Relaxed surfaces of Hg2GeSiAs4 (I-4)

Miller indices refer to the conventional cell with roughly a = 5.9 Å, c = 11.2 Å. A slab's termination, or an adsorbate's site, needn't be the most stable one. Unless it was free, the lattice is the bulk crystal's, which may come from another functional.

A (101) slab (12 As, 3 Ge, 6 Hg and 3 Si atoms), relaxed in PBEsol with the first 10 atoms held:
24
Lattice="5.9037 0 0 -2.9519 6.346 0 0 0 29.1193" pbc="T T F"
As 1.298 1.658 11.597
Hg 0 6.086 12.296
As -1.511 4.102 13.121
Ge 0 2.227 13.603
As 4.605 0.252 14.272
Si 2.952 4.713 14.909
As 1.511 2.894 15.42
Hg 2.952 0.854 16.216
As -1.653 5.258 16.823
Hg 0 3.34 17.522
As 1.097 0.304 7.739
Hg 2.903 2.019 8.007
Ge 0.125 5.021 8.025
As -1.119 3.167 9.208
Si -0.024 1.084 9.7
As 1.379 5.688 10.128
Hg 2.855 3.718 10.993
As 4.352 1.348 18.278
Ge 2.922 5.86 18.819
As 1.68 3.889 19.591
Si 3.055 1.953 20.169
As 1.238 0.406 20.771
Hg -0.586 4.353 21.089
As 4.798 1.92 21.806

A (100) slab (16 As, 4 Ge, 8 Hg and 4 Si atoms), relaxed in PBEsol with the first 12 atoms held:
32
Lattice="5.9037 0 0 0 11.2354 0 0 0 25.8771" pbc="T T F"
Hg 0 0 11.463
Hg 2.952 2.809 11.463
Ge 0 5.618 11.463
Si 2.952 8.427 11.463
As 1.511 7.054 12.761
As 4.25 9.799 12.903
As 4.605 4.181 12.974
As 1.441 1.436 13.116
Ge 2.952 0 14.414
Si 0 2.809 14.414
Hg 2.952 5.618 14.414
Hg 0 8.427 14.414
As 3.98 3.324 6.891
As 1.932 1.799 7.166
Ge 3.385 11.143 8.15
Si 5.843 2.684 8.468
Hg 3.254 5.04 8.592
Hg 0.146 8.54 9.445
As 4.482 1.34 9.851
As 1.164 4.164 9.908
As 1.991 10.099 10.038
As 4.25 6.918 10.13
As 4.605 1.301 15.747
As 0.961 4.481 15.839
As 4.373 6.958 16.026
As 1.787 9.782 15.969
Hg 2.805 2.922 16.432
Hg 5.601 10.658 17.285
Si 3.013 8.301 17.409
Ge 5.47 5.525 17.728
As 1.02 7.417 18.711
As 4.875 8.941 18.986

A (110) slab (12 As, 3 Ge, 6 Hg and 3 Si atoms), relaxed in PBEsol with the first 8 atoms held:
24
Lattice="6.999 0 0 -2.019 6.7014 0 0 0 24.8275" pbc="T T F"
As 0.152 2.613 11.245
Hg 0 0 11.395
Ge 2.49 3.351 11.395
As 2.522 5.802 11.545
As 3.553 2.373 13.382
Si 3.499 0 13.482
Hg -1.01 3.351 13.482
As -0.777 5.965 13.583
As 2.577 6.093 6.729
As -0.216 2.484 7.267
Hg 2.099 3.714 7.605
Ge 6.572 0.096 7.793
Hg 3.724 0.012 9.182
As -0.824 5.75 9.227
Si -1.015 3.37 9.308
As 3.723 2.645 9.408
As 2.627 5.981 15.413
Ge 6.975 0.038 15.559
As 0.164 2.49 15.705
Hg 2.731 3.362 15.713
Si 5.55 3.471 17.063
Hg 3.093 0.341 17.292
As -1.226 5.756 17.653
As 3.668 2.734 18.135

A (103) slab (16 As, 4 Ge, 8 Hg and 4 Si atoms), relaxed in PBEsol with the first 12 atoms held:
32
Lattice="5.9037 0 0 -2.9519 10.4871 0 0 0 26.3866" pbc="T T F"
Hg 0 2.021 11.023
As 4.25 4.033 11.373
Hg 0 6.018 11.814
As -1.441 8.184 12.141
Si 0 10.016 12.604
As 1.653 1.48 12.992
Ge 2.952 3.526 13.395
As 1.441 5.392 13.912
Hg 2.952 7.523 14.186
As 1.298 9.534 14.535
Hg 0 1.033 14.976
As 4.463 3.199 15.303
As 4.314 4.617 7.562
As -1.99 8.977 7.994
Ge 5.192 2.396 8.169
Hg -0.515 6.875 8.3
As 1.599 2.622 8.909
Hg 2.565 0.166 9.037
Si 2.934 4.517 9.424
As 1.617 6.451 9.82
Ge 2.983 8.458 10.172
As 1.49 10.338 10.797
Si 0.114 4.865 15.84
As -1.144 6.94 16.068
Ge 0.038 9.063 16.543
As 1.799 0.671 16.935
Hg 2.997 3.151 17.515
Hg 3.055 7.594 17.79
Si 5.684 0.657 17.993
As 0.831 4.397 18.077
As 1.389 9.28 18.645
As -0.737 2.687 18.992

A (121) slab (16 As, 4 Ge, 8 Hg and 4 Si atoms), relaxed in PBEsol with the first 13 atoms held:
32
Lattice="6.999 0 0 0.4709 10.8845 0 0 0 24.1535" pbc="T T F"
As 7.318 8.529 10.514
Ge 4.98 7.79 10.658
As 5.936 1.742 11.019
Hg 3.499 0.801 11.3
As 4.948 5.469 11.459
Hg 2.49 4.696 11.943
As 3.737 9.232 12.21
Si 1.48 8.591 12.586
As 2.338 2.34 13.084
Ge 6.999 1.601 13.228
As 1.427 6.437 13.589
Hg 5.989 5.496 13.871
As 7.438 10.164 14.029
As 5.394 0.92 7.252
Ge 2.331 3.043 7.788
As 4.874 3.288 7.883
As 4.257 8.124 8.313
Si 4.231 10.527 8.358
As 2.051 0.956 9.097
Hg 2.012 6.978 9.075
Hg 7.15 10.74 9.254
As 1.306 4.513 9.588
Si 5.996 3.868 9.978
Hg 4.89 9.352 14.646
As 5.687 3.022 14.687
Si 3.496 2.276 15.217
Ge 3.117 6.082 15.309
Hg 2.199 10.561 15.74
As 5.133 7.059 15.899
Hg 0.568 3.461 16.279
As 3.934 0.393 16.567
As 2.953 4.084 16.736

A (211) slab (16 As, 4 Ge, 8 Hg and 4 Si atoms), relaxed in PBEsol with the first 13 atoms held:
32
Lattice="6.999 0 0 -0.4709 10.8845 0 0 0 23.9677" pbc="T T F"
As 4.19 9.907 10.062
Hg 5.519 5.388 10.283
As 3.082 6.252 10.751
Hg 4.509 1.493 10.925
As 2.051 2.382 11.131
Si 3.029 8.483 11.568
As 0.772 9.201 11.757
Ge 2.019 4.588 12.21
As 6.68 5.212 12.632
Hg 1.01 0.693 12.853
As 5.572 1.557 13.321
Hg 6.528 7.682 13.496
As 4.07 8.571 13.702
As 2.196 3.755 7.411
Ge 4.603 4.351 7.499
As 0.559 0.262 7.97
As 6.213 7.156 8.344
Hg 2.385 10.292 8.389
Hg 1.418 5.939 8.6
Si 1.014 2.438 8.99
As 5.697 2.94 9.147
Ge 6.535 9.224 9.562
Si 5.504 3.69 14.247
As 3.278 4.762 14.372
Ge 4.076 10.827 14.752
Hg 2.295 7.353 15.11
As 2.331 0.779 15.239
Hg 1.533 3.363 15.59
Si 0.294 10.17 15.945
As 0.076 7.9 16.209
As 6.181 3.038 16.516
As 5.911 0.518 16.77

A (102) slab (24 As, 6 Ge, 12 Hg and 6 Si atoms), relaxed in PBEsol with the first 16 atoms held:
48
Lattice="5.9037 0 0 0 16.2988 0 0 0 24.5589" pbc="T T F"
As 1.511 3.922 11.14
Hg 2.952 1.734 11.239
Si 2.952 5.809 11.239
As 1.653 7.799 11.24
Ge 2.952 9.883 11.239
Hg 2.952 13.958 11.239
As 1.298 15.999 11.192
As 1.441 11.814 11.384
As 4.25 5.711 13.226
As 4.463 9.933 13.175
Hg 0 3.67 13.274
Hg 0 7.745 13.274
Si 0 11.82 13.274
As 4.605 13.81 13.275
Ge 0 15.894 13.274
As 4.393 1.526 13.419
As 1.29 8.365 6.745
As 0.996 3.913 6.91
As 1.61 12.076 6.955
As 1.277 15.918 7.25
Hg 2.314 6.063 7.493
Hg 2.501 1.96 7.631
Si 2.441 10.049 7.742
Ge 2.625 14.045 7.924
Ge 0.035 3.869 9.133
Hg 0.113 7.762 9.071
Hg 0.057 11.84 9.128
As 4.59 1.793 9.181
As 4.262 9.851 9.185
As 4.617 14.118 9.187
Si 0 16.137 9.217
As 4.324 5.763 9.269
As 1.3 11.902 15.237
As 1.627 3.502 15.332
Ge 2.938 5.551 15.287
As 1.468 15.979 15.286
Si 2.996 1.538 15.382
As 1.617 7.637 15.375
Hg 2.977 9.911 15.365
Hg 3.119 13.941 15.476
Si 5.556 7.65 16.525
Ge 5.393 11.651 16.816
Hg 5.43 3.468 16.88
Hg 5.326 15.677 16.998
As 4.316 5.85 17.288
As 3.914 1.497 17.531
As 4.539 9.507 17.518
As 4.254 13.432 17.832

A (123) slab (40 As, 10 Ge, 20 Hg and 10 Si atoms), relaxed in PBEsol with the first 28 atoms held:
80
Lattice="13.2012 0 0 2.6402 13.7467 0 0 0 24.9295" pbc="T T F"
Hg 13.201 1.507 10.846
Hg 14.521 8.381 10.846
As 2.155 0.033 11.137
As 3.475 6.906 11.137
Ge 11.881 5.324 11.386
Ge 13.201 12.198 11.386
As 13.813 3.871 11.817
As 15.133 10.744 11.817
Si 9.241 2.268 11.925
Si 10.561 9.141 11.925
As 11.046 0.738 12.138
As 12.367 7.612 12.138
Hg 7.921 6.085 12.465
Hg 9.241 12.958 12.465
As 9.949 4.43 12.61
As 11.269 11.304 12.61
Hg 5.28 3.029 13.004
Hg 6.601 9.902 13.004
As 7.435 1.554 13.295
As 8.755 8.428 13.295
Ge 3.96 6.846 13.544
Ge 5.28 13.719 13.544
As 5.893 5.392 13.974
As 7.213 12.265 13.974
Si 1.32 3.789 14.083
Si 2.64 10.663 14.083
As 3.126 2.26 14.295
As 4.446 9.133 14.295
As 13.487 8.42 6.834
As 2.479 0.581 7.652
As 3.903 7.433 7.676
As 3.335 11.25 7.667
As 2.351 5.546 8.004
As 13.342 1.174 8.141
Ge 2.19 9.138 8.244
Hg 12.072 9.862 8.427
Si 15.099 12.797 8.529
Si 13.716 6.875 8.613
Ge 6.576 3.722 8.791
Ge 7.729 10.56 8.784
Hg 11.31 2.934 8.899
As 11.662 5.588 8.958
As 12.81 12.385 8.989
Hg 9.288 6.891 9.243
Hg 7.703 0.16 9.282
Si 3.82 0.738 9.649
As 8.727 2.507 9.595
Si 5.223 7.542 9.728
As 9.822 9.414 9.674
As 6.994 5.927 9.943
As 8.156 12.775 9.958
Hg 4.018 11.409 10.275
As 4.824 2.799 10.367
Hg 2.778 4.434 10.394
As 5.999 9.696 10.424
As 1.884 6.074 14.623
As 3.17 12.953 14.594
Hg 11.868 1.353 14.679
Hg 12.957 7.88 14.804
Hg 10.633 4.613 15.21
Hg 11.487 11.572 15.242
Ge 8.002 1.497 15.71
Ge 9.327 8.264 15.689
As 9.941 0.063 15.846
As 12.971 3.377 15.761
As 14.451 9.944 15.826
Si 6.701 5.212 16.224
Si 8.02 12.135 16.238
As 11.208 6.924 16.406
Hg 4.59 2.391 16.517
As 8.53 3.74 16.591
Ge 3.311 8.749 16.558
Hg 4.595 12.386 16.582
Hg 3.382 5.702 16.658
As 9.709 10.497 16.732
As 6.241 0.447 17.111
As 7.661 7.177 17.162
Hg 6.147 9.217 17.192
As 5.18 4.54 17.923
As 6.467 11.652 18.022

A (114) slab (20 As, 5 Ge, 10 Hg and 5 Si atoms), relaxed in PBEsol with the first 16 atoms held:
40
Lattice="8.3492 0 0 4.1746 10.0631 0 0 0 24.7143" pbc="T T F"
As 10.336 9.059 10.485
Si 6.262 6.436 10.595
Hg 10.436 6.436 10.595
As 6.362 8.809 10.653
As 8.5 2.289 11.731
As 4.024 2.123 11.843
Hg 4.175 9.736 11.761
Ge 8.349 9.736 11.761
As 6.161 5.595 12.815
Si 2.087 2.972 12.926
Hg 6.262 2.972 12.926
As 10.537 5.345 12.983
Ge 4.175 6.272 14.091
Hg 8.349 6.272 14.091
As 8.5 8.889 14.061
As 4.024 8.722 14.174
As 11.498 9.1 6.583
As 8.951 9.321 6.599
As 1.789 2.504 7.761
Hg 8.305 7.248 7.842
Ge 4.729 7.723 7.814
As 6.276 2.378 8.132
Hg 1.801 0.006 8.305
Si 6.127 0.069 8.384
Hg 3.898 2.743 9.257
As 4.362 5.851 9.288
Ge 8.325 2.946 9.354
As 8.198 5.445 9.615
As 1.917 2.116 15.159
As 6.634 1.842 15.293
Hg 6.224 9.533 15.347
Si 10.388 9.553 15.276
Hg 4.306 2.711 15.813
As 4.673 5.419 16.38
As 8.663 5.038 16.499
Si 6.86 6.419 16.72
Ge 8.474 2.564 16.864
Hg 10.848 6.698 17.087
As 9.715 8.942 17.522
As 7.245 8.545 17.576

A (116) slab (24 As, 6 Ge, 12 Hg and 6 Si atoms), relaxed in PBEsol with the first 16 atoms held:
48
Lattice="8.3492 0 0 0 13.726 0 0 0 23.1801" pbc="T T F"
Ge 0 2.299 10.487
Hg 4.175 2.299 10.487
Si 2.087 9.162 10.487
Hg 6.262 9.162 10.487
As 6.161 11.766 10.824
As 4.325 4.883 10.902
As 2.188 11.491 10.947
As 8.199 4.7 10.984
Hg 2.087 5.353 12.196
Si 6.262 5.353 12.196
Hg 0 12.216 12.196
Ge 4.175 12.216 12.196
As 1.987 7.957 12.532
As 0.15 1.074 12.611
As 4.024 0.891 12.693
As 6.362 7.682 12.655
As 6.065 5.927 7.115
As 4.456 12.827 7.196
As 8.104 12.501 7.344
As 2.178 5.527 7.385
Ge 0.996 10.453 7.405
Si 1.159 3.507 7.643
Hg 6.876 3.541 7.562
Hg 4.051 10.411 7.781
Hg 2.137 12.977 8.53
Hg 8.206 6.278 8.641
Ge 4.227 5.95 8.681
Si 6.243 12.948 8.745
As 1.997 1.865 9.128
As 6.349 1.569 9.235
As 0.162 8.862 9.172
As 4.03 8.38 9.324
Si 2.026 1.457 13.929
Ge 0.065 8.32 13.929
Hg 6.231 1.341 14.011
Hg 4.182 8.178 13.995
As 5.892 4.105 14.248
As 4.698 10.953 14.319
As 1.755 3.776 14.386
As 0.371 10.699 14.441
Si 6.834 11.899 14.884
Ge 3.688 4.988 14.99
Hg 7.899 5.316 15.312
Hg 2.704 12.235 15.329
As 7.25 0.108 16.107
As 1.369 0.536 16.077
As 0.774 7.379 16.149
As 3.218 7.03 16.165

A (100) slab (48 As, 12 Ge, 24 Hg and 12 Si atoms), relaxed in PBEsol with the first 36 atoms held:
96
Lattice="11.2354 0 0 0 17.7112 0 0 0 26.0179" pbc="T T F"
Si 2.809 0 11.533
Hg 8.427 0 11.533
Ge 0 2.952 11.533
Hg 5.618 2.952 11.533
Si 2.809 5.904 11.533
Hg 8.427 5.904 11.533
Ge 0 8.856 11.533
Hg 5.618 8.856 11.533
Si 2.809 11.807 11.533
Hg 8.427 11.807 11.533
Ge 0 14.759 11.533
Hg 5.618 14.759 11.533
As 1.436 1.441 12.831
As 1.436 7.344 12.831
As 1.436 13.248 12.831
As 9.799 4.25 13.044
As 4.181 4.605 12.974
As 9.799 10.154 13.044
As 4.181 10.509 12.974
As 9.799 16.058 13.044
As 4.181 16.413 12.974
As 7.054 1.511 13.186
As 7.054 7.415 13.186
As 7.054 13.319 13.186
Hg 0 0 14.485
Ge 5.618 0 14.485
Hg 2.809 2.952 14.485
Si 8.427 2.952 14.485
Hg 0 5.904 14.485
Ge 5.618 5.904 14.485
Hg 2.809 8.856 14.485
Si 8.427 8.856 14.485
Hg 0 11.807 14.485
Ge 5.618 11.807 14.485
Hg 2.809 14.759 14.485
Si 8.427 14.759 14.485
As 4.99 3.915 6.997
As 9.036 5.132 6.981
As 8.992 10.724 7.101
As 6.633 2.043 7.182
As 7.375 7.031 7.257
As 7.24 12.687 7.403
Hg 4.996 14.811 7.388
Ge 5.386 17.617 8.227
Si 8.229 3.329 8.411
Ge 5.743 5.7 8.609
Si 8.352 8.895 8.57
Hg 3.891 9.491 8.683
Hg 10.819 5.549 8.771
Hg 10.863 11.129 8.788
Ge 5.487 11.561 8.842
Hg 3.338 3.227 8.852
Si 7.95 14.264 9.105
Hg 0.099 0.13 9.492
As 7.05 16.307 9.74
As 9.6 1.906 9.913
As 4.184 7.125 9.947
As 9.816 7.654 10.009
As 4.042 13.181 9.994
As 9.919 13.414 9.978
As 4.279 1.136 10.118
As 7.068 4.398 10.095
As 7.085 10.201 10.052
As 1.446 4.451 10.185
As 1.579 10.233 10.197
As 1.705 16.019 10.18
As 7.064 4.405 15.832
As 7.323 10.548 15.838
As 7.197 16.333 15.82
As 1.45 4.458 15.923
As 9.897 7.72 15.9
As 4.199 1.202 16.009
As 4.301 13.153 16.04
As 9.659 13.386 16.024
As 1.468 16.366 15.966
As 9.802 1.731 16.071
As 3.982 6.95 16.105
As 1.432 10.26 16.278
Hg 5.717 8.726 16.526
Si 2.332 12.303 16.913
Hg 5.201 3.307 17.247
Hg 8.956 5.628 17.166
Ge 11.104 15.005 17.176
Hg 5.245 15.438 17.23
Hg 9.509 17.076 17.335
Ge 0.126 3.155 17.409
Si 2.734 17.672 17.448
Si 2.611 5.526 17.607
Ge 11.004 8.95 17.791
Hg 10.614 11.756 18.63
As 1.623 13.88 18.615
As 1.758 1.824 18.761
As 1.015 6.813 18.836
As 3.375 15.843 18.917
As 3.418 3.724 19.036
As 10.607 4.941 19.021
